Relaxed structures from a DFT study of the fcc Au(111) / bcc Mo(110) junction

They can include metastable forms and reference structures, such as a clean host or a free molecule. Learned potentials proposed many of the starting structures, and made any amorphous part.

One of the parted halves (Au70), relaxed in r2SCAN with the first 28 atoms held:
70
Lattice="7.7171 0 0 0 13.5043 0 0 0 34" pbc="T T F"
Au 6.115 0.29 6.5
Au 1.154 1.255 6.5
Au 3.91 2.219 6.5
Au 6.666 3.184 6.5
Au 1.705 4.148 6.5
Au 4.461 5.113 6.5
Au 7.217 6.077 6.5
Au 2.256 7.042 6.5
Au 5.012 8.007 6.5
Au 0.051 8.971 6.5
Au 2.807 9.936 6.5
Au 5.564 10.9 6.5
Au 0.603 11.865 6.5
Au 3.359 12.83 6.5
Au 4.451 0.618 8.862
Au 7.207 1.582 8.862
Au 2.246 2.547 8.862
Au 5.002 3.512 8.862
Au 0.041 4.476 8.862
Au 2.797 5.441 8.862
Au 5.553 6.405 8.862
Au 0.592 7.37 8.862
Au 3.348 8.335 8.862
Au 6.105 9.299 8.862
Au 1.144 10.264 8.862
Au 3.9 11.228 8.862
Au 6.656 12.193 8.862
Au 1.695 13.157 8.862
Au 2.816 0.946 11.213
Au 5.573 1.91 11.213
Au 0.611 2.875 11.214
Au 3.367 3.839 11.213
Au 6.123 4.804 11.213
Au 1.163 5.769 11.212
Au 3.918 6.734 11.212
Au 6.674 7.698 11.212
Au 1.713 8.663 11.213
Au 4.469 9.627 11.213
Au 7.225 10.592 11.213
Au 2.265 11.557 11.213
Au 5.021 12.521 11.213
Au 0.06 13.485 11.213
Au 6.144 0.309 13.565
Au 1.184 1.274 13.565
Au 3.94 2.239 13.564
Au 6.695 3.203 13.565
Au 1.734 4.168 13.564
Au 4.49 5.133 13.563
Au 7.247 6.096 13.563
Au 2.286 7.062 13.564
Au 5.042 8.026 13.564
Au 0.08 8.99 13.564
Au 2.836 9.955 13.565
Au 5.593 10.92 13.564
Au 0.632 11.884 13.565
Au 3.387 12.848 13.565
Au 4.498 0.633 15.952
Au 7.255 1.597 15.953
Au 2.293 2.562 15.953
Au 5.049 3.527 15.952
Au 0.088 4.491 15.951
Au 2.844 5.456 15.952
Au 5.599 6.42 15.951
Au 0.638 7.384 15.952
Au 3.395 8.349 15.952
Au 6.152 9.315 15.951
Au 1.191 10.279 15.952
Au 3.946 11.243 15.953
Au 6.703 12.208 15.952
Au 1.743 13.173 15.954

One of the parted halves (Mo75), relaxed in r2SCAN with the first 30 atoms held:
75
Lattice="7.7171 0 0 0 13.5043 0 0 0 34" pbc="T T F"
Mo 2.64 0.005 25.019
Mo 5.212 0.905 25.019
Mo 0.068 1.805 25.019
Mo 2.64 2.706 25.019
Mo 5.212 3.606 25.019
Mo 0.068 4.506 25.019
Mo 2.64 5.407 25.019
Mo 5.212 6.307 25.019
Mo 0.068 7.207 25.019
Mo 2.64 8.107 25.019
Mo 5.212 9.008 25.019
Mo 0.068 9.908 25.019
Mo 2.64 10.808 25.019
Mo 5.212 11.709 25.019
Mo 0.068 12.609 25.019
Mo 6.499 0.005 27.258
Mo 1.354 0.905 27.258
Mo 3.926 1.805 27.258
Mo 6.499 2.706 27.258
Mo 1.354 3.606 27.258
Mo 3.926 4.506 27.258
Mo 6.499 5.407 27.258
Mo 1.354 6.307 27.258
Mo 3.926 7.207 27.258
Mo 6.499 8.107 27.258
Mo 1.354 9.008 27.258
Mo 3.926 9.908 27.258
Mo 6.499 10.808 27.258
Mo 1.354 11.709 27.258
Mo 3.926 12.609 27.258
Mo 6.499 0.004 18.396
Mo 1.354 0.905 18.396
Mo 3.926 1.804 18.396
Mo 6.5 2.705 18.397
Mo 1.354 3.606 18.396
Mo 3.927 4.506 18.397
Mo 6.498 5.406 18.396
Mo 1.353 6.307 18.397
Mo 3.926 7.207 18.396
Mo 6.5 8.107 18.397
Mo 1.354 9.008 18.396
Mo 3.925 9.907 18.397
Mo 6.498 10.808 18.396
Mo 1.354 11.708 18.397
Mo 3.927 12.609 18.396
Mo 2.64 0.005 20.533
Mo 5.212 0.905 20.533
Mo 0.068 1.805 20.532
Mo 2.64 2.706 20.533
Mo 5.213 3.606 20.533
Mo 0.068 4.506 20.533
Mo 2.64 5.406 20.533
Mo 5.212 6.307 20.533
Mo 0.068 7.207 20.532
Mo 2.641 8.107 20.533
Mo 5.213 9.007 20.533
Mo 0.068 9.908 20.533
Mo 2.64 10.808 20.533
Mo 5.213 11.708 20.532
Mo 0.068 12.609 20.532
Mo 6.499 0.005 22.781
Mo 1.354 0.905 22.781
Mo 3.926 1.805 22.781
Mo 6.499 2.706 22.781
Mo 1.354 3.606 22.781
Mo 3.926 4.506 22.781
Mo 6.499 5.407 22.781
Mo 1.354 6.307 22.781
Mo 3.926 7.207 22.781
Mo 6.499 8.107 22.781
Mo 1.354 9.008 22.781
Mo 3.926 9.908 22.781
Mo 6.499 10.808 22.781
Mo 1.354 11.709 22.781
Mo 3.926 12.609 22.781
